Relaxed point defects in Y4Bi4Sn6RhAuO28 (P1)

Each is one defect in a periodic cell, named by the atoms that it adds and removes. Nearby atoms may have rearranged, and its site needn't be the most stable one. Unless it was free, the lattice is the bulk crystal's, which may come from another functional.

Sn in place of one O atom (Au2Bi8O55Rh2Sn13Y8, charge -2), loosely relaxed in r2SCAN:
88
Lattice="-7.4344 -0.0006 -7.3707 7.4387 0.0344 -7.3748 -0.0247 -10.5173 0.0057" pbc="T T T"
Y -0.052 -10.37 -14.658
O -0.349 -6.394 -13.217
O 0.556 -4.022 -13.091
Sn -1.859 -7.732 -12.858
Au 1.887 -2.532 -12.822
Bi -1.898 -2.293 -12.757
O 0.068 -1.061 -12.684
O -0.292 -9.055 -12.612
Y -0.01 -5.231 -11.088
Sn -3.744 -10.41 -11.016
Sn -0.058 -10.403 -11.04
Sn 3.643 -10.428 -10.974
O 1.802 -9.524 -11.02
O -1.425 -7.039 -11.021
O 1.929 -6.327 -10.939
O -1.864 -4.035 -10.948
O 1.935 -3.383 -10.944
O -1.867 -0.73 -10.882
Y 3.688 -5.196 -10.17
O -3.551 -6.661 -9.529
O -4.127 -1.207 -9.475
O -3.414 -9.238 -9.386
O -0.328 -9.153 -9.417
O 3.947 -9.104 -9.45
O 0.372 -1.117 -9.441
O 3.368 -1.143 -9.382
Bi -5.517 -7.767 -9.259
Bi 1.733 -7.857 -9.172
Sn -1.897 -7.813 -9.206
Sn 5.491 -7.808 -9.13
O -4.052 -3.846 -9.12
Bi -1.906 -2.765 -9.11
Sn 1.82 -2.456 -9.078
Bi 5.57 -2.605 -8.979
O -0.309 -6.531 -8.781
O 0.342 -3.856 -8.807
O 3.37 -3.709 -8.595
O 3.929 -6.587 -8.517
Rh -3.805 -5.34 -7.792
O -5.663 -6.182 -7.666
O -1.976 -4.449 -7.679
Y -3.764 -10.503 -7.39
Y -0.078 -10.399 -7.354
O -1.895 -8.764 -7.368
Y 3.672 -10.397 -7.297
O -5.582 -9.239 -7.301
O 1.796 -9.186 -7.318
O 5.527 -8.708 -7.288
Sn -0.104 -5.188 -7.268
O 5.564 -4.216 -7.295
O -5.574 -1.7 -7.286
O 5.572 -1.066 -7.299
O 1.824 -1.517 -7.229
O -1.861 -1.192 -7.21
O 1.829 -5.897 -7.068
Rh 3.686 -5.072 -7.119
O -3.516 -6.743 -6.25
O -0.404 -6.585 -5.751
O 3.44 -3.705 -5.683
O 3.994 -6.37 -5.604
Sn -3.895 -4.675 -5.569
O -0.294 -4.027 -5.617
Bi -5.553 -7.907 -5.522
Sn -1.945 -7.879 -5.509
Bi 1.923 -7.675 -5.516
Au 1.791 -2.555 -5.486
Bi -1.77 -2.394 -5.323
O 3.74 -0.99 -5.339
O -0.475 -9.267 -5.217
O -3.509 -9.182 -5.205
O 0.181 -1.346 -5.168
O -4.131 -1.179 -5.212
O 3.989 -8.934 -5.068
O 1.806 -9.668 -3.752
O 1.687 -6.349 -3.669
Y -0.212 -5.236 -3.693
Y 3.537 -5.017 -3.746
O 1.657 -3.503 -3.71
O -1.903 -0.771 -3.668
Sn -0.055 -10.429 -3.612
O -2.139 -6.952 -3.647
O -1.999 -4.01 -3.358
O -0.432 -9.15 -2.084
O 0.327 -1.162 -2.039
Sn 1.806 -2.545 -1.827
O -0.546 -6.393 -1.59
O 0.276 -3.835 -1.491
Sn -0.023 -5.187 -0.013

Sn in place of one O atom (Au2Bi8O55Rh2Sn13Y8, charge +3, atomic moments summing to 0.9 μB), loosely relaxed in r2SCAN:
88
Lattice="-7.4344 -0.0006 -7.3707 7.4387 0.0344 -7.3748 -0.0247 -10.5173 0.0057" pbc="T T T"
Sn -0.033 -5.134 -14.703
O -0.432 -6.377 -13.145
O 0.241 -3.853 -13.07
Bi -1.804 -2.44 -12.895
Bi 1.797 -7.881 -12.792
O 0.029 -1.056 -12.764
Au 1.797 -2.662 -12.715
O -0.392 -8.989 -12.54
Sn -0.089 -10.396 -11.085
O 1.796 -9.649 -11.124
Y -0.059 -5.279 -11.067
Sn 3.647 -10.466 -11.03
O -1.916 -6.853 -11.014
Y -3.73 -5.155 -11.034
O -1.832 -3.946 -10.988
O 1.898 -3.647 -10.993
O -1.933 -0.794 -10.982
O 1.815 -6.455 -10.944
Y 3.697 -5.298 -10.812
O 0.328 -1.288 -9.584
O -3.44 -9.111 -9.479
O 3.952 -9.149 -9.47
O -0.431 -9.225 -9.42
Bi -1.575 -2.515 -9.38
O -4.16 -1.15 -9.427
O 3.351 -1.219 -9.444
Sn -1.897 -7.777 -9.201
Sn 1.876 -2.595 -9.167
Sn 5.474 -7.79 -9.13
Bi -5.639 -7.669 -9.098
Bi 1.819 -7.71 -9.057
Bi 5.451 -2.686 -9.018
O -3.514 -6.477 -8.931
O -0.342 -6.485 -8.87
O 0.29 -3.875 -8.876
O 3.418 -3.905 -8.859
O 3.938 -6.462 -8.818
O -4.079 -3.834 -8.822
Y -3.747 -10.181 -7.494
Y 3.61 -10.427 -7.381
O 5.47 -1.129 -7.365
Y -0.117 -10.326 -7.296
Y 7.245 -10.291 -7.318
O -5.68 -9.247 -7.305
O 1.735 -9.249 -7.276
O -1.945 -8.663 -7.341
O 5.465 -8.692 -7.305
O -5.628 -6.12 -7.329
O 1.83 -6.039 -7.33
Rh -3.784 -5.336 -7.295
Sn -0.048 -5.185 -7.301
Rh 3.636 -5.144 -7.279
O -1.928 -4.337 -7.305
O 5.514 -4.251 -7.35
O 1.78 -1.663 -7.313
O -5.364 -1.827 -7.247
O -2.146 -1.287 -7.224
Sn -3.556 -2.847 -7.027
O 3.428 -3.912 -5.775
O -3.523 -6.433 -5.687
O -0.42 -6.432 -5.719
O 3.885 -6.441 -5.717
O 0.375 -3.873 -5.708
Sn -1.949 -7.803 -5.473
Sn 5.474 -7.731 -5.499
Au 1.918 -2.578 -5.512
Bi 1.925 -7.786 -5.447
O -3.49 -9.212 -5.257
O 3.376 -1.223 -5.274
O -0.466 -9.206 -5.231
O 3.956 -9.126 -5.2
Bi -1.44 -2.431 -5.108
O -3.983 -1.579 -5.057
O 0.387 -1.203 -5.132
O 1.803 -9.512 -3.685
O 1.942 -3.453 -3.702
O -1.842 -0.745 -3.688
Sn 3.612 -10.434 -3.643
Sn -0.027 -10.329 -3.565
O -1.955 -6.949 -3.608
O 1.832 -6.368 -3.606
Y -0.106 -5.341 -3.618
O -1.908 -4.034 -3.629
O -0.417 -9.099 -2.034
O 0.309 -1.125 -2.004
Sn 1.755 -2.509 -1.896
O -0.4 -6.461 -1.517
O 0.286 -3.881 -1.545

Sn in place of one O atom (Au2Bi8O55Rh2Sn13Y8, charge -1, atomic moments summing to 0.9 μB), loosely relaxed in r2SCAN:
88
Lattice="-7.4344 -0.0006 -7.3707 7.4387 0.0344 -7.3748 -0.0247 -10.5173 0.0057" pbc="T T T"
Y -0.056 -10.419 -14.699
O -0.397 -6.351 -13.179
O 0.678 -4.058 -13.091
Sn -1.887 -7.715 -12.865
Bi -1.931 -2.311 -12.798
Bi 1.815 -8.1 -12.719
O 0.027 -1.047 -12.686
O -0.291 -9.016 -12.558
O 1.816 -9.613 -11.061
Sn -3.774 -10.384 -11.014
Sn -0.068 -10.419 -11.01
Sn 3.692 -10.436 -10.972
O -1.592 -7.017 -10.989
Y -0.121 -5.302 -10.957
O -1.871 -4.017 -10.992
O 2.115 -3.327 -10.986
O 1.82 -6.381 -10.778
O -1.893 -0.678 -10.831
Y 3.679 -5.189 -10.316
O -4.136 -1.171 -9.471
O -3.496 -9.173 -9.38
O -0.307 -9.132 -9.42
O 3.932 -9.092 -9.442
O 0.373 -1.16 -9.446
O 3.391 -1.144 -9.379
O -3.567 -6.594 -9.341
Sn -1.919 -7.857 -9.157
Bi -5.538 -7.723 -9.162
Bi -1.864 -2.591 -9.192
Sn 5.5 -7.816 -9.141
O -3.957 -3.755 -9.14
Bi 5.534 -2.591 -9.068
Sn 1.852 -2.485 -9.105
Bi 1.753 -7.75 -8.995
O 0.389 -3.912 -8.879
O -0.408 -6.493 -8.759
O 3.408 -3.757 -8.668
O 3.974 -6.529 -8.594
Rh -3.548 -5.183 -7.838
O -1.892 -4.211 -7.568
O -5.582 -5.955 -7.507
Y -3.742 -10.493 -7.381
O -1.864 -8.858 -7.359
Sn 7.346 -5.133 -7.387
O 5.56 -1.113 -7.369
Y -0.069 -10.427 -7.316
Y 3.668 -10.412 -7.32
O 5.523 -8.714 -7.281
Sn -0.059 -5.163 -7.257
O 5.544 -4.179 -7.29
O -5.591 -1.685 -7.307
O 1.848 -1.551 -7.255
O -1.862 -1.205 -7.287
O -5.606 -9.263 -7.219
O 1.805 -9.217 -7.224
O 1.847 -5.969 -7.189
Rh 3.684 -5.079 -7.155
O -3.316 -6.72 -6.464
O -0.338 -6.589 -5.753
Sn -4.704 -5.152 -5.686
O 3.437 -3.715 -5.701
O 3.965 -6.366 -5.625
O -0.199 -4.035 -5.598
Sn -1.916 -7.849 -5.537
Au -5.476 -2.511 -5.469
Au 1.802 -2.544 -5.49
Bi 1.909 -7.741 -5.439
Bi -1.799 -2.528 -5.405
O -4.076 -1.128 -5.266
O 3.757 -0.965 -5.343
O -0.461 -9.252 -5.208
O -3.483 -9.134 -5.162
O 0.164 -1.351 -5.203
O 3.972 -8.915 -5.052
Y 3.558 -5.015 -3.76
O 1.783 -9.604 -3.706
O -2.103 -6.929 -3.651
Y -0.191 -5.238 -3.698
O 1.691 -3.503 -3.706
O -1.893 -0.827 -3.673
Sn -0.065 -10.451 -3.628
O 1.719 -6.368 -3.595
O -2.032 -4.027 -3.51
O -0.445 -9.18 -2.08
O 0.326 -1.174 -2.051
Sn 1.81 -2.547 -1.84
O -0.45 -6.464 -1.544
O 0.264 -3.855 -1.521

Sn in place of one Y atom (Au2Bi8O56Rh2Sn13Y7, charge +1), loosely relaxed in r2SCAN:
88
Lattice="-7.4344 -0.0006 -7.3707 7.4387 0.0344 -7.3748 -0.0247 -10.5173 0.0057" pbc="T T T"
Sn -0.031 -5.149 -14.692
O -0.411 -6.396 -13.113
O 0.363 -3.881 -13.075
Au 1.859 -2.545 -12.876
Bi -1.864 -2.493 -12.79
Bi 1.791 -8.004 -12.743
O -0.367 -9.127 -12.551
O 0.297 -1.257 -12.586
O 1.795 -9.625 -11.105
O 2.052 -3.46 -11.072
O -1.903 -0.778 -11.138
Sn -3.787 -10.455 -10.982
Sn -0.068 -10.449 -10.987
Sn 3.652 -10.436 -10.991
O -1.88 -6.932 -11.001
Y -0.083 -5.293 -10.99
O -1.872 -4.021 -10.959
O 2.042 -6.2 -10.937
O -0.491 -9.238 -9.414
O -3.475 -9.148 -9.429
O 3.958 -9.131 -9.435
O -4.067 -1.225 -9.408
O 0.387 -1.19 -9.446
O 3.391 -1.23 -9.434
Sn -1.917 -7.803 -9.152
Sn 5.515 -7.79 -9.138
Bi -1.972 -2.731 -9.076
Sn 1.842 -2.573 -9.148
Bi -5.552 -7.628 -9.033
Bi 2.036 -7.567 -8.992
Bi 5.344 -2.77 -9.028
O -3.485 -6.46 -8.891
O -0.361 -6.471 -8.88
O -4.046 -3.894 -8.941
O 0.312 -3.906 -8.93
O 3.384 -3.859 -8.732
O 3.98 -6.545 -8.605
Y -3.752 -10.41 -7.379
Y -0.049 -10.372 -7.408
O -5.595 -6.031 -7.389
Rh -3.787 -5.147 -7.371
O -1.919 -4.274 -7.393
Y 3.681 -10.424 -7.341
O 1.841 -9.171 -7.305
O -1.972 -8.67 -7.304
O 5.534 -8.741 -7.309
O 1.832 -6.025 -7.291
Sn -0.046 -5.17 -7.322
O 5.517 -4.273 -7.295
O -5.653 -1.687 -7.299
O 1.837 -1.628 -7.285
O 5.531 -1.184 -7.311
O -1.874 -1.124 -7.256
O -5.644 -9.246 -7.226
Rh 3.648 -5.149 -7.206
O -3.49 -6.381 -5.765
O -4.038 -3.891 -5.847
O 3.92 -6.473 -5.678
O -0.464 -6.37 -5.714
O 0.304 -3.854 -5.737
O 3.404 -3.894 -5.707
Sn -1.939 -7.789 -5.47
Sn 5.509 -7.79 -5.501
Au 1.848 -2.568 -5.494
Bi 1.885 -7.894 -5.389
Bi -1.802 -2.393 -5.437
O -4.067 -1.264 -5.252
O 3.965 -9.156 -5.197
O -3.511 -9.13 -5.191
O -0.391 -9.126 -5.217
O 3.371 -1.275 -5.217
O 0.274 -1.233 -5.235
Sn -3.825 -5.133 -4.09
O -1.896 -0.749 -3.789
O 1.811 -9.602 -3.736
Y 3.661 -5.198 -3.675
O 1.834 -3.474 -3.689
Sn -0.048 -10.418 -3.644
O -2.03 -6.928 -3.61
O 1.767 -6.379 -3.558
Y -0.123 -5.246 -3.632
O -2.154 -4.155 -3.625
O -0.449 -9.195 -2.073
O 0.388 -1.15 -2.083
Sn 1.805 -2.575 -1.813
O 0.26 -3.913 -1.554
O -0.383 -6.486 -1.507
Y -0.09 -10.463 -0.07

Sn in place of one Y atom (Au2Bi8O56Rh2Sn13Y7, charge -1), loosely relaxed in r2SCAN:
88
Lattice="-7.4344 -0.0006 -7.3707 7.4387 0.0344 -7.3748 -0.0247 -10.5173 0.0057" pbc="T T T"
Sn -0.076 -5.171 -14.627
O -0.361 -6.61 -13.179
O -0.073 -4.083 -12.921
Au 1.842 -2.502 -12.898
Bi -1.794 -2.622 -12.81
Bi 1.786 -7.998 -12.717
O -0.396 -9.205 -12.555
O 0.219 -1.319 -12.61
O 1.809 -9.727 -11.157
O 1.956 -3.467 -11.097
O -1.912 -0.811 -11.078
Sn -3.778 -10.47 -10.974
Sn 3.729 -10.411 -11.015
O -1.888 -6.949 -11.004
Y -0.131 -5.28 -11.017
Sn -0.053 0.022 -11.004
O 2.023 -6.17 -10.931
O -1.939 -4.036 -10.918
O 3.384 -1.249 -9.475
O -0.466 -9.236 -9.424
O -3.465 -9.136 -9.44
O 3.968 -9.141 -9.427
O -4.043 -1.229 -9.399
O 0.387 -1.207 -9.444
Sn 1.837 -2.594 -9.177
Sn -1.919 -7.81 -9.142
Sn 5.542 -7.81 -9.12
Bi -1.971 -2.707 -9.087
Sn -5.612 -2.566 -9.132
Bi -5.553 -7.6 -8.981
Bi 2.042 -7.588 -9.007
Bi 5.341 -2.755 -9.049
O -3.494 -6.456 -8.871
O -0.375 -6.49 -8.851
O -4.049 -3.894 -8.931
O 0.307 -3.921 -8.935
O 3.358 -3.902 -8.797
O 3.982 -6.578 -8.617
Y -3.737 -10.435 -7.357
Y -0.028 -10.378 -7.405
Y 7.376 -10.449 -7.402
O -1.906 -4.252 -7.383
O 5.455 -4.291 -7.358
Y 3.694 -10.467 -7.321
O 1.867 -9.17 -7.311
O 5.507 -8.789 -7.305
O -1.968 -8.658 -7.278
O 1.816 -6.073 -7.306
O -5.594 -5.99 -7.322
Sn -0.048 -5.16 -7.32
Rh -3.76 -5.118 -7.337
O 1.844 -1.657 -7.302
O -5.573 -1.595 -7.29
O 5.552 -1.209 -7.343
O -1.8 -1.13 -7.333
O -5.617 -9.221 -7.195
Rh 3.623 -5.17 -7.238
O -4.012 -3.777 -5.837
O 3.916 -6.484 -5.681
O -0.432 -6.371 -5.718
O -3.451 -6.293 -5.7
O 0.355 -3.899 -5.72
O 3.363 -3.922 -5.716
Sn 5.497 -7.839 -5.492
Au 1.843 -2.562 -5.485
Bi 1.879 -7.877 -5.385
Sn -1.922 -7.744 -5.447
Bi -1.867 -2.306 -5.432
O -3.645 -0.998 -5.371
O 3.956 -9.173 -5.197
O -0.396 -9.134 -5.203
O 0.312 -1.181 -5.242
O 3.315 -1.221 -5.23
O -3.517 -8.943 -5.073
Sn -3.927 -4.995 -4.108
O 1.833 -9.565 -3.703
Y 3.625 -5.182 -3.657
O 1.834 -3.446 -3.661
Sn -0.006 -10.403 -3.609
O -1.857 -6.963 -3.573
Y -0.157 -5.261 -3.618
O -2.183 -4.166 -3.624
O -1.809 -0.766 -3.579
O 1.747 -6.382 -3.544
O 0.44 -1.134 -2.056
O -0.38 -9.177 -2.018
O -0.379 -6.474 -1.461
O 0.268 -3.894 -1.477

Sn in place of one Rh atom (Au2Bi8O56RhSn13Y8, charge +1), loosely relaxed in r2SCAN:
88
Lattice="-7.4344 -0.0006 -7.3707 7.4387 0.0344 -7.3748 -0.0247 -10.5173 0.0057" pbc="T T T"
O -0.434 -6.375 -13.112
O 0.326 -3.85 -13.108
Bi -1.895 -2.492 -12.812
Au 1.828 -2.534 -12.849
Bi 1.828 -7.946 -12.745
O -0.38 -9.134 -12.572
O 0.31 -1.241 -12.591
O 1.797 -9.592 -11.092
O -1.897 -0.79 -11.1
Sn -3.784 -10.45 -10.986
Sn -0.06 -10.439 -10.994
Sn 3.652 -10.429 -10.99
O -1.917 -6.918 -11.006
O 1.826 -6.38 -10.959
Y -0.067 -5.227 -11.016
Y 3.684 -5.174 -11.024
O -1.904 -3.982 -10.954
O 1.834 -3.434 -11.044
O -3.461 -9.157 -9.427
O -0.438 -9.2 -9.428
O 3.978 -9.132 -9.438
O -4.065 -1.219 -9.415
O 0.337 -1.188 -9.426
O 3.362 -1.197 -9.423
Sn -1.908 -7.816 -9.168
Sn 5.512 -7.774 -9.152
Sn 1.831 -2.553 -9.155
Bi -5.598 -7.712 -9.084
Bi -1.922 -2.661 -9.089
Bi 5.463 -2.702 -9.059
Bi 1.907 -7.628 -9.041
O -3.471 -6.487 -8.871
O -0.364 -6.474 -8.875
O -4.059 -3.876 -8.876
O 0.302 -3.893 -8.894
O 3.397 -3.884 -8.897
O 3.95 -6.446 -8.845
Y -3.756 -10.423 -7.358
Y -0.07 -10.382 -7.377
Y 3.677 -10.415 -7.359
Y 7.353 -10.388 -7.392
O -5.63 -6.037 -7.376
O -5.631 -9.244 -7.273
O 1.823 -9.213 -7.28
O -1.935 -8.688 -7.315
O 5.512 -8.687 -7.32
O 1.849 -6.045 -7.345
Sn -3.773 -5.185 -7.313
Sn -0.013 -5.178 -7.319
Sn 7.373 -5.152 -7.328
Rh 3.648 -5.14 -7.303
O -1.898 -4.31 -7.347
O 5.506 -4.247 -7.34
O -5.604 -1.682 -7.281
O 1.846 -1.658 -7.28
O -1.882 -1.13 -7.273
O 5.544 -1.124 -7.27
O 3.403 -3.903 -5.754
O 3.919 -6.457 -5.74
O -3.443 -6.443 -5.746
O -0.397 -6.414 -5.733
O -4.114 -3.887 -5.734
O 0.334 -3.875 -5.734
Sn -1.907 -7.808 -5.474
Sn 5.509 -7.775 -5.498
Au 1.855 -2.581 -5.486
Bi 1.892 -7.874 -5.425
Bi -1.83 -2.445 -5.399
O -3.484 -9.15 -5.192
O -0.387 -9.166 -5.213
O 3.968 -9.149 -5.195
O -4.093 -1.273 -5.21
O 0.289 -1.265 -5.206
O 3.368 -1.276 -5.209
O -1.893 -0.771 -3.762
O 1.811 -9.583 -3.687
Y 3.682 -5.21 -3.713
O 1.865 -3.478 -3.677
Sn -0.043 -10.428 -3.629
O -1.935 -6.929 -3.625
O 1.817 -6.401 -3.569
Y -0.069 -5.239 -3.646
O -1.897 -3.993 -3.601
O -0.418 -9.171 -2.062
O 0.357 -1.164 -2.058
Sn 1.816 -2.553 -1.806
O -0.386 -6.471 -1.516
O 0.279 -3.887 -1.523

Sn in place of one Rh atom (Au2Bi8O56RhSn13Y8, charge -1), loosely relaxed in r2SCAN:
88
Lattice="-7.4344 -0.0006 -7.3707 7.4387 0.0344 -7.3748 -0.0247 -10.5173 0.0057" pbc="T T T"
Sn -0.065 -5.103 -14.678
O -0.466 -6.309 -13.104
O 0.221 -3.748 -13.107
Au 1.83 -2.534 -12.855
Bi -1.818 -2.405 -12.83
Bi 1.826 -7.956 -12.73
O -0.121 -0.975 -12.741
O -0.352 -8.926 -12.457
O 1.795 -9.69 -11.162
O 1.888 -3.506 -11.079
Sn 3.672 -10.473 -11.013
Sn -3.827 -10.427 -10.961
Sn -0.124 -10.425 -11.029
O -1.962 -6.875 -10.985
O 1.836 -6.387 -10.966
Y -0.024 -5.167 -11.045
O -1.881 -3.965 -10.954
O -1.98 -0.784 -10.925
O 3.976 -9.147 -9.459
O 0.326 -1.235 -9.492
O -0.432 -9.213 -9.432
O -3.493 -9.124 -9.401
O -4.114 -1.188 -9.385
O 3.343 -1.207 -9.439
Sn -1.901 -7.819 -9.167
Sn 1.844 -2.585 -9.216
Sn 5.515 -7.785 -9.149
Bi -5.586 -7.694 -9.051
Bi 1.899 -7.639 -9.061
Bi 5.452 -2.698 -9.068
Bi -1.904 -2.618 -9.125
Sn -5.624 -2.539 -9.123
O -0.324 -6.51 -8.884
O 0.355 -3.933 -8.924
O 3.412 -3.902 -8.916
O -3.459 -6.478 -8.843
O 3.955 -6.475 -8.834
O -4.063 -3.856 -8.824
O -1.822 -4.337 -7.467
Y -0.084 -10.419 -7.352
Y 3.645 -10.424 -7.365
Y 7.338 -10.431 -7.375
O 1.861 -6.088 -7.35
O 5.489 -4.236 -7.356
O 5.472 -1.126 -7.356
Y -3.789 -10.461 -7.326
O -5.655 -9.236 -7.268
O 1.798 -9.21 -7.275
O -1.887 -8.716 -7.325
O 5.5 -8.682 -7.298
O -5.623 -5.958 -7.334
Sn -3.71 -5.195 -7.268
Sn 0.02 -5.192 -7.335
Rh 3.647 -5.145 -7.309
O 1.837 -1.694 -7.316
O -5.659 -1.614 -7.26
O -1.904 -1.147 -7.295
O -3.484 -6.624 -5.808
O -0.395 -6.429 -5.742
O 3.899 -6.444 -5.731
O 0.392 -3.93 -5.724
O 3.365 -3.922 -5.746
O -3.642 -4.075 -5.619
Sn -1.9 -7.85 -5.478
Sn 5.494 -7.726 -5.484
Au 1.859 -2.569 -5.49
Bi 1.887 -7.857 -5.42
Bi -1.963 -2.561 -5.417
O -3.451 -9.223 -5.207
O -0.381 -9.186 -5.214
O 3.969 -9.13 -5.173
O -3.998 -1.357 -5.218
O 0.357 -1.209 -5.234
O 3.313 -1.198 -5.228
Y -3.72 -5.225 -3.689
Y 3.697 -5.168 -3.702
O 1.883 -3.437 -3.655
O -1.876 -0.808 -3.717
Sn -0.049 -10.451 -3.628
O 1.788 -9.533 -3.639
O -1.914 -6.942 -3.633
O 1.841 -6.394 -3.558
Y -0.043 -5.231 -3.643
O -1.844 -4.013 -3.561
O -0.42 -9.158 -2.078
O 0.345 -1.164 -2.053
O -0.387 -6.462 -1.488
O 0.284 -3.879 -1.523

Sn in place of one Bi atom (Au2Bi7O56Rh2Sn13Y8, charge +1), loosely relaxed in r2SCAN:
88
Lattice="-7.4344 -0.0006 -7.3707 7.4387 0.0344 -7.3748 -0.0247 -10.5173 0.0057" pbc="T T T"
Sn -0.03 -5.156 -14.687
O -0.426 -6.382 -13.095
O 0.35 -3.887 -13.085
Au 1.86 -2.574 -12.86
Bi -1.854 -2.473 -12.796
Bi 1.849 -7.967 -12.735
O -0.413 -9.144 -12.602
O 0.271 -1.261 -12.614
O -1.935 -0.783 -11.156
O 1.762 -9.611 -11.109
Sn -0.09 -10.455 -11.029
Sn 3.623 -10.417 -10.985
O -1.929 -6.914 -10.999
Y -0.056 -5.293 -10.981
O -1.851 -4.025 -10.955
O 1.9 -3.502 -11.049
O 1.88 -6.564 -10.662
O -0.573 -9.28 -9.465
O 3.82 -8.965 -9.484
O 0.363 -1.195 -9.465
O -3.511 -9.128 -9.436
O -4.07 -1.217 -9.421
O 3.366 -1.162 -9.407
Sn -1.923 -7.804 -9.157
Sn 5.53 -7.775 -9.166
Sn -5.609 -2.572 -9.167
Sn 1.835 -2.558 -9.165
Bi -1.968 -2.739 -9.057
Bi 5.458 -2.713 -9.055
Bi -5.498 -7.634 -9.007
Sn 2.168 -7.49 -8.907
O -0.291 -6.569 -8.855
O -4.037 -3.897 -8.902
O 0.315 -3.923 -8.904
O 3.412 -3.858 -8.866
O -3.479 -6.462 -8.846
O 3.983 -6.436 -8.776
O 1.804 -8.982 -7.588
Y -0.109 -10.333 -7.467
Y -3.771 -10.446 -7.374
Y 7.343 -10.392 -7.408
O 1.874 -6.056 -7.382
O -5.595 -6.032 -7.367
O -1.907 -4.296 -7.362
Y 3.64 -10.416 -7.338
O -1.961 -8.699 -7.32
O 5.456 -8.689 -7.339
Rh -3.785 -5.154 -7.306
Sn -0.038 -5.205 -7.336
Rh 3.665 -5.111 -7.273
O 5.528 -4.242 -7.327
O -5.6 -1.684 -7.282
O 1.832 -1.613 -7.29
O -1.875 -1.117 -7.283
O 5.503 -1.101 -7.276
O -5.633 -9.233 -7.233
O -4.025 -3.924 -5.762
O 0.348 -3.899 -5.752
O -3.513 -6.459 -5.731
O -0.398 -6.415 -5.733
O 3.916 -6.447 -5.729
O 3.401 -3.876 -5.736
Sn -1.937 -7.79 -5.498
Sn 5.496 -7.776 -5.505
Au 1.843 -2.568 -5.499
Bi 1.856 -7.847 -5.381
Bi -1.853 -2.447 -5.427
O -0.395 -9.155 -5.244
O -3.513 -9.146 -5.189
O 3.92 -9.135 -5.221
O -4.073 -1.289 -5.213
O 0.276 -1.27 -5.221
O 3.334 -1.24 -5.236
Y -3.749 -5.21 -3.754
O -1.92 -0.745 -3.76
O 1.783 -9.588 -3.737
Y 3.688 -5.188 -3.694
O 1.857 -3.475 -3.687
Sn -0.061 -10.439 -3.649
Sn 3.624 -10.44 -3.62
O -1.94 -6.921 -3.631
O 1.826 -6.423 -3.604
Y -0.062 -5.227 -3.64
O -1.914 -4.014 -3.598
O -0.503 -9.236 -2.069
O 0.37 -1.173 -2.07
O -0.378 -6.478 -1.504
O 0.284 -3.901 -1.53

Sn in place of one Bi atom (Au2Bi7O56Rh2Sn13Y8, charge -1), loosely relaxed in r2SCAN:
88
Lattice="-7.4344 -0.0006 -7.3707 7.4387 0.0344 -7.3748 -0.0247 -10.5173 0.0057" pbc="T T T"
Sn -0.024 -5.11 -14.658
O -0.442 -6.314 -13.082
O 0.247 -3.756 -13.088
Au 1.859 -2.557 -12.858
Bi -1.807 -2.375 -12.785
O -0.1 -0.953 -12.765
Bi 1.81 -7.916 -12.73
O -0.357 -8.894 -12.421
O 1.778 -9.658 -11.141
O 1.95 -3.516 -11.084
Sn -0.133 -10.411 -11.031
Sn 3.635 -10.448 -10.988
O -1.985 -6.873 -10.979
Y -0.026 -5.191 -11.024
O -1.981 -0.786 -10.994
O 1.889 -6.347 -10.944
O -1.87 -3.968 -10.921
O 0.382 -1.197 -9.503
O -0.519 -9.261 -9.405
O -3.519 -9.131 -9.423
O 3.971 -9.13 -9.445
O -4.107 -1.186 -9.37
O 3.362 -1.203 -9.412
Sn -1.941 -7.809 -9.153
Sn 1.851 -2.588 -9.211
Sn 5.536 -7.773 -9.149
Sn -5.595 -2.569 -9.122
Bi -5.528 -7.555 -8.964
Bi 1.961 -7.602 -9.048
Bi -1.964 -2.764 -9.046
Bi 5.447 -2.689 -9.028
O -3.526 -6.474 -8.856
O -0.32 -6.543 -8.9
O -3.991 -3.863 -8.875
O 0.36 -3.939 -8.939
O 3.443 -3.882 -8.906
O 3.984 -6.468 -8.812
O -1.816 -4.408 -7.541
Y -0.102 -10.453 -7.41
Y 7.352 -10.421 -7.411
O 1.876 -6.06 -7.37
Sn 0.016 -5.223 -7.35
O 5.521 -4.253 -7.361
O 5.468 -1.136 -7.352
Y -3.804 -10.468 -7.331
Y 3.636 -10.417 -7.336
O 1.756 -9.248 -7.263
O -1.959 -8.74 -7.315
O 5.521 -8.685 -7.295
O -5.565 -5.964 -7.288
Rh -3.637 -5.158 -7.295
Rh 3.664 -5.134 -7.306
O 1.768 -1.694 -7.307
O -5.647 -1.637 -7.264
O -5.638 -9.251 -7.228
O -1.921 -1.284 -7.025
O -3.438 -6.49 -5.766
O -0.362 -6.466 -5.756
O 0.337 -3.944 -5.753
O 3.375 -3.909 -5.764
O 3.906 -6.435 -5.739
O -3.421 -3.884 -5.705
Sn -1.914 -7.813 -5.484
Sn 5.485 -7.719 -5.487
Au 1.811 -2.604 -5.5
Bi 1.829 -7.929 -5.386
Sn -2.027 -2.414 -5.315
O -3.467 -9.169 -5.159
O -0.417 -9.208 -5.219
O 3.957 -9.138 -5.183
O 0.134 -1.406 -5.195
O -3.998 -1.341 -5.188
O 3.285 -1.227 -5.236
Y -3.68 -5.162 -3.853
O 1.755 -9.652 -3.766
O -1.931 -0.879 -3.787
Y -0.022 -5.178 -3.679
Y 3.699 -5.181 -3.716
O -1.781 -3.773 -3.75
O 1.862 -3.472 -3.666
Sn -0.088 -10.505 -3.649
Sn 3.602 -10.448 -3.597
O -1.885 -6.871 -3.622
O 1.819 -6.383 -3.561
O -0.519 -9.246 -2.115
O 0.346 -1.201 -2.064
O -0.353 -6.483 -1.454
O 0.313 -3.914 -1.529
